Relaxed surfaces of GdGa15As16 (I-43m)

Miller indices refer to the conventional cell with roughly a = 11.4 Å. A slab's termination, or an adsorbate's site, needn't be the most stable one. Unless it was free, the lattice is the bulk crystal's, which may come from another functional.

A (110) slab (32 As, 30 Ga and 2 Gd atoms, net moment 14 μB), relaxed in r2SCAN with the first 32 atoms held:
64
Lattice="9.9169 0 0 -3.3056 9.3497 0 0 0 29.8369" pbc="T T F"
Gd 0 0 11.807
As 2.747 0 11.807
Ga 6.564 2.389 11.807
As -0.916 2.59 11.807
Ga 3.306 4.675 11.807
As 5.757 4.704 11.807
Ga 0.065 6.985 11.807
As 2.516 6.996 11.807
As 5.821 1.177 13.846
As 2.475 3.5 13.792
As -0.831 5.881 13.846
Ga 3.37 1.182 13.855
Ga -0.009 3.572 13.855
Ga 6.602 5.791 13.876
Ga 3.259 8.155 13.876
As 5.696 8.055 14.05
As 9.063 2.323 15.831
Ga 3.297 4.662 15.787
As -0.831 9.319 15.831
Ga 6.611 2.337 15.855
As 5.781 4.644 15.88
Ga 0 7.012 15.855
As 2.451 6.998 15.88
Ga 6.602 9.337 15.924
As 2.39 3.38 17.661
Ga 3.297 1.116 17.835
Ga -0.047 3.48 17.835
As 5.781 1.206 17.865
As -0.79 5.852 17.865
Ga 6.676 5.857 17.856
Ga 3.297 8.247 17.856
As 5.781 8.175 17.919
As 2.593 0.165 7.578
As -0.709 2.5 7.578
As 5.855 4.73 7.555
As 2.507 7.097 7.555
Ga 0.235 0.333 8.157
Ga 6.871 2.635 8.216
Ga 3.518 4.975 8.24
Ga 0.194 7.356 8.216
As 5.695 8.054 9.494
Ga 3.357 1.164 9.713
Ga -0.022 3.552 9.713
Ga 6.578 5.765 9.681
Ga 3.243 8.123 9.681
As 5.816 1.143 9.793
As 2.457 3.475 9.817
As -0.861 5.864 9.793
Ga 6.607 2.308 19.943
As 9.063 2.281 19.854
As 5.951 4.679 19.886
Ga -0.027 6.998 19.943
As 2.428 7.17 19.886
As -0.87 9.305 19.854
Ga 6.585 9.312 19.967
Gd 3.196 4.52 20.129
Ga 6.949 6.212 21.462
Ga 3.54 8.622 21.462
Ga 3.438 1.351 21.57
Ga 0.128 3.692 21.57
As 5.831 1.376 22.121
As -0.646 5.956 22.121
As 5.883 8.32 22.119
As 2.289 3.237 22.529

A (321) slab (64 As, 60 Ga and 4 Gd atoms, net moment 30 μB), relaxed in r2SCAN with the first 64 atoms held:
128
Lattice="9.9169 0 0 -3.3056 24.737 0 0 0 29.8318" pbc="T T F"
Ga 6.676 4.834 12.238
As 9.127 4.843 12.235
As 5.781 11.025 12.194
Ga 3.297 11.113 12.23
As 2.475 17.19 12.216
As -0.79 23.415 12.213
Ga 6.676 23.417 12.203
Ga -0.009 17.238 12.298
As 2.39 21.012 12.829
Ga 0 2.65 12.995
As 2.451 2.678 12.985
As -0.79 8.847 13.005
Ga 6.676 8.855 13.012
Ga 3.306 15.019 12.995
As 5.757 15.013 13.023
Ga -0.047 21.164 12.961
Ga 3.259 0.491 13.743
As 5.696 0.68 13.677
Ga 6.602 12.776 13.699
Ga 3.297 18.93 13.734
As 5.781 19.025 13.734
Ga -0.047 6.616 13.811
As -0.831 12.789 13.793
As 2.39 6.578 14.008
As 5.781 4.457 14.526
Ga 0 10.602 14.525
As 2.451 10.58 14.506
Ga 6.602 16.84 14.481
Gd 3.306 22.97 14.525
As 6.053 22.97 14.525
Ga 3.297 4.382 14.585
As -0.831 16.793 14.564
As 9.086 2.19 15.255
Ga 6.602 2.278 15.291
As 5.781 8.355 15.276
Ga 0.065 14.582 15.263
As 2.516 14.58 15.274
As -0.79 20.746 15.295
Ga 6.676 20.736 15.299
Ga 3.297 8.403 15.359
As 5.696 12.178 15.89
Ga 3.259 12.329 16.021
As 2.451 18.58 16.046
Ga 0.065 0.02 16.073
As 2.516 0.013 16.066
Ga 6.611 6.184 16.055
As 9.063 6.179 16.083
Ga 0 18.553 16.055
As 5.696 16.583 16.737
Ga -0.009 3.941 16.76
Ga 6.602 10.095 16.795
As -0.831 10.19 16.794
Ga 3.259 16.393 16.803
As 2.475 3.954 16.854
Ga -0.047 22.518 16.871
As 2.39 22.481 17.068
Ga -0.009 8.005 17.542
As 5.757 1.745 17.566
Ga 3.306 1.767 17.585
As 2.475 7.958 17.624
As -0.559 14.135 17.585
Gd 6.611 14.135 17.585
Ga 3.297 20.284 17.645
As 5.781 20.359 17.587
As 6.096 24.344 7.527
As -0.681 22.18 8.146
As 2.817 15.971 8.201
Ga 4.051 24.137 8.587
Ga -2.956 22.39 8.84
As 2.569 19.817 8.867
As 2.648 1.409 8.983
As 5.954 13.813 9.018
Ga 0.113 20.181 9.237
Gd 0.704 17.299 9.318
Ga 0.361 0.906 9.466
Ga 3.645 14.199 9.547
As 6.028 17.728 9.711
As -0.715 11.644 9.764
Ga 3.638 17.674 9.832
Ga -0.094 23.874 9.853
As 2.412 23.786 10.18
Ga 6.886 12.022 10.3
As 5.883 3.273 10.423
As 2.562 9.467 10.556
Ga 3.248 21.377 10.591
Ga 6.569 15.547 10.716
As -0.873 15.481 10.752
As 5.766 21.577 10.767
Ga 3.622 2.58 10.857
Ga 0.266 9.855 11.041
Gd 3.231 6.878 11.317
Ga 6.535 1.145 11.439
Ga 6.598 19.303 11.421
As -0.85 19.434 11.448
As 9.04 0.888 11.528
As 5.935 7.084 11.478
Ga -0.026 13.298 11.472
As 2.462 13.293 11.5
Ga 0.481 11.931 17.835
Ga 3.56 5.824 17.896
As -0.838 18.15 18.345
As 5.734 24.26 18.322
Ga 6.571 18.16 18.385
As 5.891 5.791 18.473
As 2.759 12.063 18.481
Ga 3.248 24.309 18.514
Ga 6.978 3.572 18.589
Ga 3.667 9.832 18.554
Ga 0.443 16.115 18.62
As -0.91 22.046 19.121
As 9.283 3.711 19.195
As 5.964 9.985 19.204
As 2.722 15.756 19.172
Ga 6.538 22.106 19.191
Ga 0.252 1.448 19.269
Ga 7.119 7.858 19.321
As 2.577 1.477 19.945
As -0.572 7.548 19.866
As 2.392 19.878 19.941
Ga -0.11 19.862 20.008
Ga 3.604 17.812 20.068
Ga 0.2 23.985 20.072
As 5.896 17.473 20.654
Ga 3.497 21.845 20.849
As 2.5 24.056 20.861
Ga 6.739 19.612 21.457
As 5.802 21.847 21.53
As -0.919 19.454 22.225

A (211) slab (48 As, 45 Ga and 3 Gd atoms, net moment 22.7 μB), relaxed in r2SCAN with the first 48 atoms held:
96
Lattice="9.9169 0 0 0 16.1942 0 0 0 30.4952" pbc="T T F"
Ga 0.065 0 12.286
As 2.516 0 12.296
Ga 0 4.049 12.313
As 2.451 4.073 12.298
Ga 0 12.146 12.313
As 2.451 12.121 12.298
Ga 9.87 8.097 12.365
As 2.39 8.097 12.565
As 5.696 2.243 13.355
As 5.696 13.951 13.355
Ga 3.259 2.069 13.455
Ga 3.297 6.049 13.547
As 5.781 6.112 13.475
Ga 3.297 10.145 13.547
As 5.781 10.082 13.475
Ga 3.259 14.125 13.455
As 9.086 4.024 14.619
Ga 6.602 4.117 14.638
Ga 6.602 12.077 14.638
As 9.086 12.171 14.619
Gd 6.611 0 14.65
As 9.358 0 14.65
Ga 6.611 8.097 14.65
As 9.063 8.097 14.679
Ga 0.065 2.048 15.832
As 2.516 2.039 15.827
Ga 9.908 6.028 15.766
Ga 9.908 10.166 15.766
Ga 0.065 14.147 15.832
As 2.516 14.156 15.827
As 2.475 6.058 15.856
As 2.475 10.136 15.856
Ga 3.259 0 17.04
Ga 3.306 4.049 16.988
As 5.757 4.024 16.973
Ga 3.37 8.097 16.961
As 5.821 8.097 16.971
Ga 3.306 12.146 16.988
As 5.757 12.171 16.973
As 5.696 0 17.24
As 9.001 5.854 18.03
As 9.001 10.34 18.03
Ga 6.564 6.028 18.13
Ga 6.564 10.166 18.13
Ga 6.602 2.048 18.222
As 9.086 1.985 18.15
Ga 6.602 14.147 18.222
As 9.086 14.209 18.15
As 9.439 0 7.545
Ga 7.383 0 8.617
As 2.671 2.076 8.622
As 2.671 14.118 8.622
Ga 0.391 1.669 9.193
Ga 0.391 14.525 9.193
As 5.918 4.196 9.667
As 5.918 11.998 9.667
Ga 3.236 0 9.887
Gd 3.117 8.097 9.889
As 5.805 8.097 9.989
As 5.731 0 10.24
Ga 3.625 3.689 10.199
Ga 3.625 12.505 10.199
Ga 6.536 2.309 11.065
Ga 6.742 6.121 11.106
As 9.228 6.071 11.059
Ga 6.742 10.073 11.106
As 9.228 10.123 11.059
Ga 6.536 13.885 11.065
As 9.045 2.039 11.209
As 9.045 14.155 11.209
As 2.401 0 19.263
Ga 9.855 0 19.294
As 2.489 4.034 19.373
Ga 9.895 4.001 19.351
As 2.343 8.097 19.37
As 2.489 12.16 19.373
Ga 9.895 12.193 19.351
Gd 8.717 8.097 19.713
Ga 3.657 6.132 19.977
Ga 3.657 10.062 19.977
Ga 3.198 1.944 20.541
As 5.682 2.021 20.55
As 5.682 14.174 20.55
Ga 3.198 14.25 20.541
As 6.04 6.228 20.573
As 6.04 9.966 20.573
Ga 6.907 4.006 21.1
Ga 6.907 12.188 21.1
As 8.814 0 21.573
As 9.239 4.167 21.747
As 9.239 12.027 21.747
Ga 6.375 0 21.803
Ga 0.195 1.925 22.155
Ga 0.195 14.269 22.155
As 2.423 1.263 22.824
As 2.423 14.931 22.824

A (310) slab (48 As, 45 Ga and 3 Gd atoms, net moment 21 μB), relaxed in r2SCAN with the first 40 atoms held:
96
Lattice="11.451 0 0 -5.7255 18.1056 0 0 0 26.2434" pbc="T T F"
As 4.14 13.481 11.116
Ga 0.015 0.061 11.281
As 10.012 4.509 11.276
Ga 0 9.053 11.311
Ga 5.725 9.053 11.311
As -1.439 13.597 11.346
Ga 0.015 18.044 11.342
As 4.14 4.624 11.507
As -4.14 16.491 12.119
As 7.129 7.244 12.188
As 1.404 7.266 12.232
Ga -2.814 11.718 12.216
Ga 2.814 11.728 12.187
As 1.439 16.26 12.234
Ga 2.814 2.715 12.267
Ga 8.637 2.686 12.257
As 4.322 0.934 13.123
As 10.047 0.889 13.146
Ga -0.015 5.401 13.06
As -1.404 9.929 13.12
As 4.322 9.974 13.098
Ga 0 14.484 13.122
Gd 5.725 14.484 13.122
Ga 5.71 5.462 13.183
As 7.129 3.597 14.011
Ga 8.54 8.148 13.976
Ga 2.911 8.177 13.986
As 1.439 12.709 14.009
Ga -2.814 17.251 14.028
As 1.404 3.619 14.056
As 7.311 12.478 14.125
Ga 2.814 17.241 14.057
As -1.586 6.239 14.737
Ga 0 1.811 14.932
Ga 5.725 1.811 14.932
Ga 0.015 10.925 14.902
As -1.439 15.372 14.897
As 4.287 6.355 14.967
Ga 5.741 10.802 14.963
As 4.14 15.488 15.128
As 9.598 3.15 7.833
As -1.94 12.36 7.787
As 7.937 4.943 8.262
As -3.773 14.042 8.36
As 1.633 14.358 8.442
As 1.655 5.299 8.49
Ga 0.696 7.484 8.468
Ga 0.078 16.018 8.617
Ga -2.436 10.348 9.014
Ga 3.45 1.679 9.067
Gd 5.407 4.043 9.074
Ga 2.455 9.127 9.053
Ga 8.91 1.242 9.196
Ga -0.038 3.764 9.421
As 4.52 7.996 9.427
As 4.432 17.254 9.356
As -1.472 8.141 9.48
Ga -0.094 12.79 9.469
As -1.609 17.305 9.543
Ga 6.123 12.896 9.82
Ga 8.499 6.182 10.322
Ga 2.904 15.57 10.318
As 1.361 1.911 10.395
Ga 2.84 6.384 10.434
As 1.366 10.904 10.362
Ga -2.889 15.288 10.358
As 6.944 1.897 10.453
As 7.14 10.807 10.476
As 1.413 0.049 15.77
Ga 8.576 4.471 15.815
As 1.258 8.993 15.76
Ga 2.769 4.664 15.927
As 7.186 9.047 15.932
Ga -2.771 13.62 15.86
As 1.314 17.962 15.903
Ga 2.688 13.493 15.991
Ga 6.116 16.077 16.428
As 4.246 2.701 16.776
As 10.215 2.827 16.816
Ga 5.711 7.126 16.817
As 4.332 11.713 16.819
As -1.03 12.151 16.805
Ga -0.14 15.961 16.844
Ga 8.16 1.663 17.138
Ga 3.183 9.538 17.116
Ga 3.297 0.469 17.237
Gd -0.357 7.014 17.151
Ga -2.051 9.713 17.344
As 7.378 5.556 17.748
As 0.821 13.755 17.67
Ga 6.438 3.351 17.752
As -3.809 14.848 17.836
As 2.123 5.935 17.946
Ga 6.736 11.653 17.928
As 3.86 7.643 18.453
As -1.984 16.549 18.482
